Relaxed structures from a DFT study of the coincidence interface of Ir(111) with TiN(001)

They can include metastable forms and reference structures, such as a clean host or a free molecule. Learned potentials proposed many of the starting structures, and made any amorphous part.

A periodic cell (Ir95N44Ti44), relaxed in r2SCAN with the first 38 atoms held:
183
Lattice="-2.7187 9.4178 0 -10.8748 0 0 0.2571 1.3973 22.3014" pbc="T T T"
Ir -8.211 0.795 1.033
Ir -4.145 3.192 1.004
Ir -2.723 0.815 1.053
Ir -9.634 3.162 1.07
Ir -5.505 5.569 1.055
Ir -9.562 7.847 1.073
Ir -5.456 0.818 1.285
Ir -6.861 3.189 1.285
Ir -10.97 5.519 1.346
Ir -8.229 5.534 1.292
Ir -6.817 7.875 1.31
Ir -10.937 0.805 1.436
Ir -1.413 3.16 1.443
Ir -2.758 5.523 1.409
Ir -12.306 7.864 1.408
Ir -4.113 7.866 1.36
N -5.937 3.401 20.939
N -7.63 5.966 20.983
N -6.96 10.257 20.979
N -11.837 6.86 21.074
N -2.691 9.403 21.079
Ti -6.285 1.342 21.234
N -8.371 1.734 21.191
Ti -3.92 2.896 21.239
Ti -7.947 3.894 21.24
N -3.48 5.05 21.232
Ti -5.59 5.459 21.234
N -5.197 7.61 21.22
N -9.362 8.602 21.167
Ti -10.405 1.964 21.28
N -1.811 2.457 21.276
N -10.057 4.355 21.258
Ti -1.384 4.905 21.307
Ti -9.642 6.406 21.306
Ti -3.13 7.414 21.307
Ti -7.311 8.134 21.311
Ti -11.399 8.884 21.278
Ti -4.93 9.83 21.321
Ir -8.271 2.339 3.437
Ir -9.632 9.4 3.394
Ir -2.827 2.345 3.505
Ir -5.523 2.37 3.451
Ir -9.631 4.692 3.499
Ir -6.883 4.722 3.478
Ir -4.19 4.717 3.473
Ir -8.262 7.062 3.48
Ir -5.527 7.084 3.505
Ir -6.888 9.449 3.487
Ir -10.963 2.355 3.612
Ir -1.441 4.701 3.611
Ir -10.967 7.077 3.561
Ir -2.801 7.052 3.602
Ir -12.32 9.432 3.579
Ir -4.174 9.419 3.56
Ir -6.896 1.559 5.685
Ir -4.201 1.557 5.714
Ir -1.465 1.561 5.742
Ir -8.247 3.918 5.685
Ir -5.55 3.907 5.682
Ir -2.84 3.908 5.731
Ir -9.6 6.279 5.735
Ir -6.903 6.279 5.692
Ir -4.201 6.265 5.728
Ir -10.952 8.637 5.749
Ir -8.26 8.635 5.683
Ir -5.564 8.629 5.727
Ir -9.585 1.575 5.768
Ir -10.944 3.928 5.782
Ir -12.31 6.274 5.769
Ir -2.806 8.63 5.754
Ir -2.84 0.768 7.943
Ir -0.09 0.789 7.945
Ir -6.914 3.123 7.943
Ir -4.2 3.098 7.926
Ir -1.457 3.134 7.93
Ir -5.567 5.475 7.914
Ir -2.814 5.484 7.913
Ir -4.195 7.842 7.91
Ir -8.238 0.778 7.996
Ir -5.54 0.762 7.995
Ir -9.596 3.131 7.992
Ir -10.955 5.499 8.003
Ir -8.264 5.482 7.959
Ir -12.316 7.851 7.975
Ir -9.596 7.851 7.985
Ir -6.924 7.864 7.957
Ir -5.553 2.345 10.142
Ir -2.841 2.328 10.091
Ir -10.978 2.361 10.125
Ir -6.906 4.682 10.143
Ir -4.19 4.699 10.077
Ir -1.473 4.695 10.127
Ir -2.832 7.048 10.108
Ir -5.563 7.074 10.065
Ir -4.179 9.391 10.075
Ir -8.261 7.045 10.174
Ir -12.327 9.407 10.184
Ir -9.615 9.403 10.226
Ir -8.233 2.347 10.283
Ir -9.59 4.715 10.279
Ir -10.966 7.054 10.279
Ir -5.662 8.652 12.149
Ir -4.186 1.445 12.188
Ir -1.503 1.555 12.286
Ir -11.053 3.867 12.34
Ir -5.514 3.928 12.309
Ir -2.833 3.914 12.316
Ir -4.202 6.25 12.279
Ir -1.564 6.242 12.338
Ir -6.881 6.279 12.311
Ir -8.214 8.638 12.282
Ir -2.929 8.609 12.332
Ir -9.694 1.518 12.376
Ir -6.832 1.501 12.604
Ir -8.276 3.868 12.698
Ir -9.686 6.241 12.716
Ir -11.107 8.601 12.652
Ti -5.111 7.61 14.448
Ti -1.726 2.683 14.597
Ti -3.429 5.151 14.588
Ti -8.459 1.728 14.728
Ti -5.855 3.339 14.735
Ti -10.185 4.256 14.749
Ti -7.605 6.005 14.746
Ti -9.349 8.577 14.671
N -6.316 1.294 14.763
N -8.035 3.859 14.823
N -9.726 6.414 14.832
Ti -11.9 6.871 14.753
N -11.46 8.962 14.795
Ti -2.792 9.539 14.757
Ti -6.796 10.166 14.803
N -10.547 2.198 15.018
N -3.806 2.987 15.006
N -5.501 5.574 15.011
N -3.082 7.24 15.029
N -7.217 8.104 14.954
N -4.802 9.819 14.975
N -1.364 4.72 15.061
Ti -6.307 1.265 16.901
N -8.402 1.71 16.907
Ti -3.754 2.983 16.937
N -5.917 3.415 16.888
Ti -8.052 3.867 16.91
Ti -5.52 5.526 16.921
N -7.639 5.976 16.9
Ti -9.745 6.435 16.912
N -11.853 6.852 16.933
Ti -7.244 8.1 16.923
N -9.378 8.56 16.885
Ti -11.482 8.966 16.93
N -2.705 9.418 16.93
N -6.9 10.264 16.896
Ti -10.523 2.123 16.996
N -1.726 2.561 17.043
N -10.124 4.295 16.982
Ti -1.343 4.748 17.001
N -3.44 5.12 17.042
Ti -3.098 7.318 16.951
N -5.165 7.694 17.029
Ti -4.802 9.844 16.966
N -6.306 1.277 19.035
Ti -8.386 1.697 19.039
Ti -5.924 3.383 19.001
N -8.033 3.838 19.039
Ti -7.662 6.034 19.04
Ti -9.366 8.595 19.032
Ti -6.911 10.21 19.027
N -3.817 2.983 19.097
Ti -10.13 4.256 19.148
N -5.535 5.556 19.096
N -9.74 6.431 19.066
Ti -11.815 6.879 19.077
N -3.09 7.259 19.144
Ti -5.184 7.67 19.13
N -7.278 8.117 19.092
N -11.462 8.991 19.071
Ti -2.73 9.412 19.081
N -4.816 9.815 19.136
N -10.503 2.151 19.16
Ti -1.721 2.567 19.207
N -1.342 4.687 19.185
Ti -3.445 5.141 19.155

A periodic cell (Ir95N44Ti44), relaxed in r2SCAN with the first 38 atoms held:
183
Lattice="-2.7187 9.4178 0 -10.8748 0 0 0.2571 1.3973 22.3014" pbc="T T T"
Ir -8.211 0.795 1.033
Ir -4.145 3.192 1.004
Ir -2.723 0.815 1.053
Ir -9.634 3.162 1.07
Ir -5.505 5.569 1.055
Ir -9.562 7.847 1.073
Ir -5.456 0.818 1.285
Ir -6.861 3.189 1.285
Ir -10.97 5.519 1.346
Ir -8.229 5.534 1.292
Ir -6.817 7.875 1.31
Ir -10.937 0.805 1.436
Ir -1.413 3.16 1.443
Ir -2.758 5.523 1.409
Ir -12.306 7.864 1.408
Ir -4.113 7.866 1.36
N -5.937 3.401 20.939
N -7.63 5.966 20.983
N -6.96 10.257 20.979
N -11.837 6.86 21.074
N -2.691 9.403 21.079
Ti -6.285 1.342 21.234
N -8.371 1.734 21.191
Ti -3.92 2.896 21.239
Ti -7.947 3.894 21.24
N -3.48 5.05 21.232
Ti -5.59 5.459 21.234
N -5.197 7.61 21.22
N -9.362 8.602 21.167
Ti -10.405 1.964 21.28
N -1.811 2.457 21.276
N -10.057 4.355 21.258
Ti -1.384 4.905 21.307
Ti -9.642 6.406 21.306
Ti -3.13 7.414 21.307
Ti -7.311 8.134 21.311
Ti -11.399 8.884 21.278
Ti -4.93 9.83 21.321
Ir -8.272 2.338 3.414
Ir -9.613 9.405 3.423
Ir -5.515 2.383 3.465
Ir -2.815 2.353 3.509
Ir -9.618 4.7 3.505
Ir -6.87 4.718 3.462
Ir -4.18 4.722 3.475
Ir -8.251 7.062 3.481
Ir -5.518 7.085 3.516
Ir -6.872 9.456 3.475
Ir -10.944 2.367 3.597
Ir -1.431 4.705 3.611
Ir -10.955 7.08 3.557
Ir -2.791 7.054 3.604
Ir -12.32 9.431 3.593
Ir -4.165 9.419 3.561
Ir -6.885 1.57 5.675
Ir -4.185 1.564 5.706
Ir -1.448 1.564 5.738
Ir -8.23 3.922 5.692
Ir -5.534 3.924 5.697
Ir -2.824 3.918 5.734
Ir -9.583 6.286 5.735
Ir -6.887 6.281 5.693
Ir -4.191 6.271 5.735
Ir -10.939 8.642 5.749
Ir -8.245 8.636 5.682
Ir -5.544 8.624 5.73
Ir -9.573 1.582 5.768
Ir -10.93 3.93 5.781
Ir -12.296 6.281 5.771
Ir -2.795 8.632 5.759
Ir -5.544 0.786 7.939
Ir -2.809 0.751 7.916
Ir -0.071 0.786 7.947
Ir -6.891 3.135 7.947
Ir -4.181 3.131 7.923
Ir -1.438 3.142 7.928
Ir -2.812 5.497 7.923
Ir -4.181 7.827 7.95
Ir -8.223 0.78 7.989
Ir -9.575 3.145 7.995
Ir -10.935 5.504 8
Ir -8.227 5.493 7.973
Ir -5.544 5.51 7.958
Ir -9.589 7.847 7.983
Ir -6.886 7.83 7.973
Ir -12.305 7.861 7.972
Ir -2.803 2.341 10.085
Ir -10.959 2.351 10.13
Ir -5.528 2.356 10.14
Ir -4.17 4.73 10.084
Ir -1.446 4.701 10.124
Ir -2.8 7.051 10.096
Ir -6.883 9.417 10.098
Ir -4.183 9.388 10.09
Ir -6.879 4.694 10.158
Ir -8.246 7.043 10.178
Ir -12.308 9.427 10.173
Ir -9.59 9.409 10.24
Ir -8.208 2.357 10.276
Ir -9.567 4.702 10.288
Ir -10.945 7.071 10.259
Ir -6.796 6.303 12.241
Ir -4.242 6.306 12.198
Ir -5.557 8.532 12.206
Ir -4.139 1.554 12.287
Ir -1.438 1.561 12.324
Ir -11.021 3.879 12.341
Ir -5.477 3.937 12.304
Ir -2.775 3.89 12.296
Ir -1.535 6.24 12.331
Ir -2.892 8.617 12.294
Ir -9.655 1.519 12.368
Ir -8.202 8.593 12.368
Ir -6.815 1.52 12.639
Ir -11.053 8.616 12.644
Ir -8.259 3.867 12.706
Ir -9.66 6.242 12.702
Ti -3.446 5.158 14.471
Ti -1.735 2.698 14.622
Ti -8.47 1.743 14.73
Ti -5.846 3.362 14.747
Ti -10.187 4.277 14.742
Ti -7.621 5.999 14.669
Ti -9.366 8.563 14.735
Ti -2.784 9.568 14.681
Ti -6.797 10.116 14.671
N -6.327 1.303 14.776
N -8.04 3.864 14.823
N -9.737 6.41 14.827
Ti -11.941 6.879 14.774
Ti -5.127 7.618 14.787
N -11.473 8.964 14.791
N -10.552 2.22 15.032
N -3.81 3.031 15.009
N -5.508 5.562 14.99
N -3.081 7.233 15.007
N -7.237 8.076 14.95
N -4.803 9.838 14.998
N -1.38 4.725 15.056
Ti -6.307 1.282 16.894
N -8.405 1.714 16.909
Ti -3.768 2.956 16.924
N -5.921 3.413 16.886
Ti -8.055 3.879 16.907
Ti -5.511 5.507 16.931
N -7.652 5.975 16.894
Ti -9.752 6.416 16.917
N -11.855 6.85 16.932
Ti -7.278 8.121 16.919
N -9.384 8.561 16.891
Ti -11.495 8.979 16.929
N -2.709 9.424 16.926
N -6.904 10.261 16.89
Ti -10.518 2.129 16.997
N -1.731 2.565 17.038
N -10.13 4.3 16.984
Ti -1.364 4.747 16.998
Ti -3.078 7.309 16.97
N -5.166 7.692 16.971
Ti -4.794 9.861 16.954
N -3.446 5.126 17.063
N -6.306 1.276 19.03
Ti -8.392 1.699 19.043
Ti -5.926 3.389 19.002
N -8.035 3.841 19.038
Ti -7.655 6.037 19.041
Ti -9.369 8.59 19.026
Ti -6.911 10.209 19.043
N -3.818 2.981 19.098
Ti -10.131 4.262 19.149
N -5.54 5.555 19.088
N -9.741 6.43 19.067
Ti -11.829 6.884 19.073
N -3.088 7.262 19.141
Ti -5.187 7.672 19.093
N -7.28 8.118 19.088
N -11.467 8.994 19.071
Ti -2.724 9.41 19.088
N -4.82 9.819 19.131
N -10.505 2.152 19.163
Ti -1.723 2.564 19.209
N -1.345 4.687 19.185
Ti -3.446 5.135 19.154

A periodic cell (Ir97N44Ti44), relaxed in r2SCAN with the first 38 atoms held:
185
Lattice="-2.7187 9.4178 0 -10.8748 0 0 0.2571 1.3973 22.3014" pbc="T T T"
Ir -8.211 0.795 1.033
Ir -4.145 3.192 1.004
Ir -2.723 0.815 1.053
Ir -9.634 3.162 1.07
Ir -5.505 5.569 1.055
Ir -9.562 7.847 1.073
Ir -5.456 0.818 1.285
Ir -6.861 3.189 1.285
Ir -10.97 5.519 1.346
Ir -8.229 5.534 1.292
Ir -6.817 7.875 1.31
Ir -10.937 0.805 1.436
Ir -1.413 3.16 1.443
Ir -2.758 5.523 1.409
Ir -12.306 7.864 1.408
Ir -4.113 7.866 1.36
N -5.937 3.401 20.939
N -7.63 5.966 20.983
N -6.96 10.257 20.979
N -11.837 6.86 21.074
N -2.691 9.403 21.079
Ti -6.285 1.342 21.234
N -8.371 1.734 21.191
Ti -3.92 2.896 21.239
Ti -7.947 3.894 21.24
N -3.48 5.05 21.232
Ti -5.59 5.459 21.234
N -5.197 7.61 21.22
N -9.362 8.602 21.167
Ti -10.405 1.964 21.28
N -1.811 2.457 21.276
N -10.057 4.355 21.258
Ti -1.384 4.905 21.307
Ti -9.642 6.406 21.306
Ti -3.13 7.414 21.307
Ti -7.311 8.134 21.311
Ti -11.399 8.884 21.278
Ti -4.93 9.83 21.321
Ir -8.251 2.351 3.4
Ir -5.484 2.387 3.42
Ir -6.847 4.727 3.438
Ir -9.6 9.41 3.385
Ir -2.796 2.359 3.484
Ir -9.599 4.701 3.477
Ir -4.163 4.728 3.458
Ir -10.934 7.088 3.528
Ir -8.233 7.07 3.462
Ir -5.5 7.092 3.492
Ir -4.149 9.429 3.535
Ir -12.289 9.45 3.547
Ir -6.849 9.464 3.45
Ir -10.927 2.373 3.563
Ir -1.409 4.711 3.588
Ir -2.773 7.059 3.584
Ir -6.85 1.585 5.625
Ir -5.505 3.928 5.649
Ir -8.212 8.652 5.635
Ir -9.541 1.595 5.707
Ir -4.155 1.586 5.655
Ir -1.419 1.576 5.703
Ir -10.898 3.936 5.739
Ir -8.197 3.934 5.658
Ir -2.803 3.925 5.693
Ir -12.265 6.284 5.732
Ir -9.556 6.286 5.684
Ir -6.859 6.286 5.656
Ir -4.16 6.275 5.701
Ir -5.516 8.638 5.689
Ir -2.763 8.64 5.706
Ir -10.914 8.653 5.692
Ir -8.203 0.808 7.896
Ir -5.489 0.807 7.866
Ir -2.778 0.801 7.861
Ir -0.037 0.813 7.873
Ir -9.544 3.147 7.937
Ir -6.856 3.147 7.919
Ir -4.144 3.145 7.885
Ir -1.408 3.16 7.885
Ir -10.893 5.493 7.926
Ir -8.217 5.476 7.913
Ir -5.51 5.487 7.883
Ir -2.764 5.498 7.876
Ir -12.268 7.874 7.901
Ir -9.551 7.859 7.884
Ir -6.868 7.861 7.883
Ir -4.128 7.854 7.854
Ir -4.117 4.717 10.049
Ir -5.498 7.064 10.024
Ir -4.114 9.421 9.999
Ir -9.551 9.499 9.999
Ir -5.479 2.349 10.117
Ir -10.917 2.381 10.076
Ir -2.764 2.361 10.054
Ir -6.844 4.705 10.149
Ir -1.4 4.74 10.085
Ir -8.157 7.034 10.08
Ir -10.954 7.06 10.067
Ir -2.748 7.07 10.053
Ir -12.259 9.446 10.103
Ir -6.863 9.423 10.103
Ir -8.175 2.384 10.217
Ir -9.536 4.757 10.292
Ir -9.567 8.108 12.029
Ir -5.34 8.551 12.136
Ir -2.853 8.624 12.187
Ir -1.383 1.531 12.253
Ir -9.599 1.638 12.272
Ir -4.042 1.61 12.253
Ir -11.03 3.83 12.289
Ir -5.382 3.912 12.293
Ir -2.73 3.938 12.291
Ir -4.105 6.243 12.274
Ir -12.272 6.303 12.299
Ir -6.825 6.258 12.33
Ir -6.698 1.317 12.739
Ir -7.99 3.714 12.769
Ir -9.551 5.785 12.829
Ir -7.548 8.743 13.141
Ir -11.493 8.832 13.178
Ti -1.74 2.663 14.547
Ti -3.463 5.078 14.569
Ti -5.112 7.487 14.594
Ti -8.47 1.77 14.811
Ti -5.914 3.391 14.773
Ti -7.667 5.918 14.766
N -6.376 1.344 14.867
N -8.05 3.824 14.884
Ti -10.241 4.229 14.868
N -9.774 6.433 14.91
Ti -11.959 6.78 14.867
Ti -2.861 9.587 14.915
Ti -4.068 0.96 14.961
N -5.523 5.529 15.034
N -3.124 7.203 15.049
N -7.265 8.091 14.98
Ti -9.435 8.538 14.969
N -4.831 9.928 15.026
N -10.582 2.174 15.056
N -3.808 2.996 15.051
N -1.395 4.708 15.087
N -11.533 9.01 15.085
N -5.934 3.417 16.923
N -7.663 5.966 16.928
Ti -7.244 8.069 16.941
Ti -6.321 1.3 16.956
N -8.429 1.731 16.984
Ti -3.768 3.036 17.015
Ti -8.059 3.866 16.978
N -10.153 4.282 17.02
Ti -5.547 5.515 16.976
Ti -9.773 6.385 16.978
N -11.885 6.826 16.996
Ti -3.138 7.276 17.008
N -5.189 7.684 17.009
N -9.396 8.55 16.993
Ti -11.549 8.975 17.015
N -2.754 9.421 16.984
Ti -4.821 9.85 17.03
N -6.926 10.283 16.975
Ti -10.553 2.15 17.07
N -1.743 2.573 17.112
Ti -1.375 4.717 17.063
N -3.464 5.115 17.075
Ti -5.942 3.388 19.023
Ti -6.907 10.205 19.048
N -6.322 1.279 19.066
Ti -8.4 1.71 19.095
N -3.825 2.983 19.123
N -8.04 3.838 19.074
N -5.547 5.553 19.114
Ti -7.671 6.025 19.06
N -9.75 6.424 19.108
Ti -11.843 6.86 19.105
Ti -5.192 7.653 19.146
N -7.286 8.114 19.087
Ti -9.377 8.581 19.057
N -11.477 8.992 19.118
Ti -2.76 9.413 19.097
N -10.515 2.152 19.196
Ti -1.727 2.573 19.236
Ti -10.137 4.264 19.168
N -1.357 4.69 19.212
Ti -3.453 5.143 19.184
N -3.105 7.253 19.165
N -4.83 9.815 19.163

A periodic cell (Ir97N44Ti44), relaxed in r2SCAN with the first 38 atoms held:
185
Lattice="-2.7187 9.4178 0 -10.8748 0 0 0.2571 1.3973 22.3014" pbc="T T T"
Ir -8.211 0.795 1.033
Ir -4.145 3.192 1.004
Ir -2.723 0.815 1.053
Ir -9.634 3.162 1.07
Ir -5.505 5.569 1.055
Ir -9.562 7.847 1.073
Ir -5.456 0.818 1.285
Ir -6.861 3.189 1.285
Ir -10.97 5.519 1.346
Ir -8.229 5.534 1.292
Ir -6.817 7.875 1.31
Ir -10.937 0.805 1.436
Ir -1.413 3.16 1.443
Ir -2.758 5.523 1.409
Ir -12.306 7.864 1.408
Ir -4.113 7.866 1.36
N -5.937 3.401 20.939
N -7.63 5.966 20.983
N -6.96 10.257 20.979
N -11.837 6.86 21.074
N -2.691 9.403 21.079
Ti -6.285 1.342 21.234
N -8.371 1.734 21.191
Ti -3.92 2.896 21.239
Ti -7.947 3.894 21.24
N -3.48 5.05 21.232
Ti -5.59 5.459 21.234
N -5.197 7.61 21.22
N -9.362 8.602 21.167
Ti -10.405 1.964 21.28
N -1.811 2.457 21.276
N -10.057 4.355 21.258
Ti -1.384 4.905 21.307
Ti -9.642 6.406 21.306
Ti -3.13 7.414 21.307
Ti -7.311 8.134 21.311
Ti -11.399 8.884 21.278
Ti -4.93 9.83 21.321
Ir -8.278 2.37 3.4
Ir -5.516 2.4 3.428
Ir -6.873 4.74 3.442
Ir -9.627 9.433 3.384
Ir -6.873 9.484 3.446
Ir -2.832 2.382 3.486
Ir -9.625 4.723 3.481
Ir -4.193 4.747 3.452
Ir -10.963 7.106 3.531
Ir -8.261 7.09 3.455
Ir -5.516 7.112 3.487
Ir -12.313 9.458 3.547
Ir -4.177 9.456 3.535
Ir -10.945 2.386 3.568
Ir -1.439 4.725 3.58
Ir -2.805 7.078 3.575
Ir -6.898 1.605 5.641
Ir -6.895 6.326 5.63
Ir -8.252 8.684 5.627
Ir -9.589 1.616 5.718
Ir -4.197 1.613 5.675
Ir -1.458 1.61 5.7
Ir -10.951 3.972 5.731
Ir -8.24 3.963 5.651
Ir -5.549 3.958 5.659
Ir -2.834 3.958 5.699
Ir -12.307 6.315 5.717
Ir -9.594 6.324 5.68
Ir -4.195 6.305 5.699
Ir -10.949 8.686 5.703
Ir -5.565 8.673 5.677
Ir -2.807 8.667 5.699
Ir -8.248 0.828 7.935
Ir -5.565 0.843 7.885
Ir -2.843 0.835 7.863
Ir -0.095 0.822 7.877
Ir -9.592 3.181 7.902
Ir -6.911 3.19 7.906
Ir -4.2 3.193 7.878
Ir -1.462 3.196 7.889
Ir -10.964 5.547 7.91
Ir -8.235 5.548 7.88
Ir -5.562 5.543 7.874
Ir -2.811 5.533 7.879
Ir -12.328 7.9 7.887
Ir -9.596 7.915 7.895
Ir -6.92 7.905 7.88
Ir -4.198 7.902 7.853
Ir -11.011 2.368 10.025
Ir -9.583 4.809 10.009
Ir -10.945 7.122 10.033
Ir -5.57 7.13 10.05
Ir -2.889 7.113 10.016
Ir -4.221 9.484 10.039
Ir -5.57 2.424 10.07
Ir -2.826 2.411 10.053
Ir -4.195 4.778 10.055
Ir -8.28 7.113 10.131
Ir -12.365 9.439 10.096
Ir -6.95 9.488 10.065
Ir -8.261 2.396 10.16
Ir -6.962 4.749 10.177
Ir -1.421 4.784 10.211
Ir -9.679 9.448 10.23
Ir -10.372 3.758 12.076
Ir -12.314 6.857 12.091
Ir -3.011 3.888 12.211
Ir -4.197 1.603 12.27
Ir -1.441 1.707 12.259
Ir -5.503 3.985 12.263
Ir -4.166 6.338 12.266
Ir -6.86 6.393 12.287
Ir -8.257 8.721 12.324
Ir -5.606 8.714 12.26
Ir -9.662 1.41 12.381
Ir -6.919 1.709 12.375
Ir -3.042 8.743 12.374
Ir -10.817 8.819 12.82
Ir -7.983 4.098 12.943
Ir -9.549 6.356 12.903
Ir -1.119 4.895 13.378
Ti -5.093 7.63 14.557
Ti -8.369 1.593 14.668
Ti -2.753 9.551 14.726
Ti -6.849 10.111 14.673
Ti -1.779 2.528 14.812
Ti -5.861 3.246 14.789
Ti -3.533 5.115 14.794
Ti -7.537 6.004 14.832
Ti -9.258 8.541 14.841
N -8.031 3.755 14.933
N -9.694 6.396 14.946
N -11.477 8.931 14.881
N -6.221 1.202 14.981
N -3.803 2.962 15.026
Ti -10.099 4.103 14.989
N -5.515 5.558 15.047
Ti -11.948 6.961 14.951
N -7.193 8.039 15.032
N -4.787 9.822 15.043
N -10.512 2.161 15.054
N -3.051 7.213 15.074
N -1.387 4.603 15.218
N -5.901 3.375 16.92
Ti -9.719 6.396 16.932
Ti -6.295 1.247 16.975
N -8.376 1.671 16.962
Ti -3.811 2.898 16.993
Ti -7.988 3.785 16.961
Ti -5.51 5.516 16.991
N -7.622 5.95 16.956
N -11.843 6.844 16.996
Ti -3.11 7.33 17.033
N -5.15 7.679 17.042
Ti -7.208 8.123 16.99
N -9.355 8.526 16.97
Ti -11.46 8.993 17.015
N -2.699 9.399 16.971
Ti -4.786 9.823 16.992
N -6.88 10.229 16.952
Ti -10.487 2.068 17.073
N -1.725 2.512 17.075
N -10.097 4.247 17.055
Ti -1.371 4.677 17.097
N -3.458 5.099 17.058
Ti -5.916 3.376 19.025
N -6.295 1.255 19.092
Ti -8.381 1.68 19.097
N -3.811 2.968 19.119
N -8.025 3.823 19.074
N -5.535 5.544 19.116
Ti -7.645 6.02 19.064
N -9.733 6.417 19.089
Ti -11.821 6.876 19.092
N -7.269 8.103 19.127
Ti -9.356 8.565 19.077
N -11.461 8.981 19.116
Ti -2.709 9.406 19.112
Ti -6.906 10.195 19.076
N -10.495 2.133 19.19
Ti -1.723 2.532 19.221
Ti -10.111 4.236 19.167
N -1.339 4.674 19.204
Ti -3.454 5.12 19.167
N -3.082 7.248 19.164
Ti -5.18 7.668 19.156
N -4.814 9.803 19.164

A slab (Ir96N44Ti44), relaxed in r2SCAN with the first 38 atoms held:
184
Lattice="-2.7187 9.4178 0 -10.8748 0 0 0 0 33.4456" pbc="T T F"
N -4.241 0.839 12.908
N -5.937 3.401 12.868
N -7.63 5.966 12.912
N -11.837 6.86 13.003
N -13.565 9.403 13.009
N -8.371 1.734 13.12
N -5.197 7.61 13.149
N -9.362 8.602 13.096
Ti -6.285 1.342 13.163
Ti -10.405 1.964 13.209
N -1.811 2.457 13.205
Ti -3.92 2.896 13.168
Ti -7.947 3.894 13.169
N -10.057 4.355 13.188
Ti -12.258 4.905 13.236
N -3.48 5.05 13.161
Ti -5.59 5.459 13.163
Ti -9.642 6.406 13.235
Ti -3.13 7.414 13.236
Ti -7.311 8.134 13.24
Ti -11.399 8.884 13.207
Ti -2.211 0.412 13.25
Ir -3.888 4.589 15.235
Ir -7.954 2.192 15.263
Ir -2.466 2.212 15.283
Ir -9.377 4.56 15.301
Ir -5.248 6.966 15.285
Ir -9.305 9.245 15.304
Ir -5.199 2.216 15.515
Ir -6.604 4.586 15.515
Ir -7.972 6.931 15.523
Ir -6.56 9.272 15.541
Ir -10.713 6.916 15.577
Ir -2.501 6.92 15.639
Ir -12.049 9.262 15.639
Ir -3.856 9.263 15.591
Ir -10.679 2.202 15.666
Ir -12.031 4.557 15.673
N -6.297 1.271 6.748
N -2.087 0.415 6.777
N -10.504 2.131 6.796
N -3.811 2.982 6.764
N -8.036 3.839 6.759
N -12.224 4.69 6.799
N -5.548 5.547 6.756
N -9.761 6.404 6.77
N -3.08 7.259 6.784
N -7.281 8.116 6.753
N -11.49 8.978 6.774
Ti -4.182 0.847 6.898
Ti -8.407 1.705 6.933
Ti -5.922 3.412 6.889
Ti -3.44 5.114 6.946
Ti -7.664 5.971 6.897
Ti -11.859 6.83 6.935
Ti -5.178 7.681 6.93
Ti -9.388 8.551 6.918
Ti -13.588 9.407 6.936
Ti -1.714 2.558 6.958
Ti -10.137 4.264 6.953
N -5.924 3.41 8.839
Ti -2.095 0.407 8.916
N -4.194 0.84 8.857
Ti -6.299 1.266 8.885
N -8.401 1.697 8.905
Ti -3.817 2.977 8.902
Ti -8.029 3.842 8.896
N -10.131 4.268 8.939
N -3.448 5.122 8.928
Ti -5.545 5.554 8.894
N -7.653 5.978 8.857
Ti -9.754 6.412 8.909
N -11.857 6.835 8.895
Ti -3.084 7.265 8.931
N -5.182 7.691 8.91
Ti -7.28 8.118 8.887
N -9.383 8.545 8.89
Ti -11.485 8.973 8.921
N -13.586 9.402 8.897
Ti -10.503 2.127 8.953
N -1.72 2.551 8.951
Ti -12.227 4.692 8.956
Ti -5.923 3.411 10.925
Ti -4.189 0.824 10.957
N -6.307 1.268 11.005
Ti -8.389 1.711 10.981
N -3.815 2.977 11.027
N -8.037 3.838 11.02
Ti -3.45 5.106 11.026
N -5.542 5.548 11.018
Ti -7.659 5.994 10.959
N -9.746 6.418 11.049
Ti -11.842 6.849 10.994
Ti -5.193 7.665 11
N -7.282 8.116 11.031
Ti -9.367 8.564 10.969
N -11.47 8.981 11.048
Ti -2.726 9.399 10.998
N -2.1 0.4 11.064
N -10.501 2.133 11.095
Ti -1.73 2.544 11.09
Ti -10.124 4.278 11.059
N -12.222 4.689 11.107
N -3.092 7.261 11.069
Ir -6.643 1.394 17.636
Ir -8.012 3.751 17.649
Ir -3.896 1.445 17.706
Ir -5.252 3.782 17.684
Ir -2.562 3.762 17.738
Ir -9.364 6.106 17.73
Ir -6.611 6.122 17.698
Ir -3.924 6.131 17.71
Ir -7.991 8.468 17.717
Ir -5.258 8.495 17.742
Ir -9.336 1.424 17.8
Ir -1.193 1.413 17.786
Ir -10.688 3.769 17.821
Ir -12.053 6.11 17.836
Ir -10.702 8.486 17.779
Ir -2.539 8.462 17.827
Ir -5.264 0.635 19.907
Ir -6.621 2.982 19.902
Ir -3.918 2.986 19.942
Ir -7.974 5.333 19.914
Ir -5.271 5.335 19.928
Ir -9.33 7.694 19.949
Ir -6.623 7.696 19.924
Ir -10.696 0.633 19.977
Ir -7.967 0.633 19.961
Ir -2.559 0.632 19.957
Ir -9.322 2.986 19.983
Ir -1.194 2.984 19.965
Ir -10.683 5.338 19.996
Ir -2.565 5.334 19.963
Ir -12.047 7.693 19.991
Ir -3.923 7.688 19.963
Ir -10.699 2.208 22.188
Ir -7.971 2.204 22.181
Ir -5.266 2.205 22.171
Ir -2.547 2.202 22.172
Ir -12.061 4.56 22.189
Ir -9.33 4.558 22.188
Ir -6.618 4.551 22.174
Ir -3.91 4.556 22.175
Ir -10.693 6.912 22.196
Ir -7.977 6.904 22.178
Ir -5.269 6.91 22.17
Ir -2.542 6.907 22.184
Ir -12.055 9.271 22.189
Ir -9.331 9.264 22.175
Ir -6.627 9.267 22.171
Ir -3.903 9.262 22.178
Ir -9.337 1.417 24.391
Ir -6.618 1.414 24.387
Ir -3.907 1.415 24.381
Ir -1.188 1.417 24.382
Ir -10.698 3.771 24.39
Ir -7.975 3.769 24.395
Ir -5.264 3.767 24.39
Ir -2.548 3.77 24.388
Ir -12.06 6.126 24.395
Ir -9.334 6.124 24.396
Ir -6.621 6.121 24.383
Ir -3.908 6.124 24.386
Ir -10.694 8.482 24.392
Ir -7.98 8.477 24.384
Ir -5.267 8.478 24.381
Ir -2.545 8.481 24.383
Ir -10.702 0.634 26.556
Ir -7.98 0.633 26.563
Ir -5.262 0.626 26.56
Ir -2.545 0.633 26.554
Ir -9.34 2.987 26.563
Ir -6.621 2.983 26.566
Ir -3.906 2.983 26.558
Ir -1.186 2.987 26.557
Ir -10.701 5.342 26.56
Ir -7.98 5.34 26.564
Ir -5.263 5.337 26.558
Ir -2.545 5.344 26.559
Ir -12.062 7.697 26.557
Ir -9.337 7.697 26.563
Ir -6.622 7.691 26.557
Ir -3.906 7.699 26.554
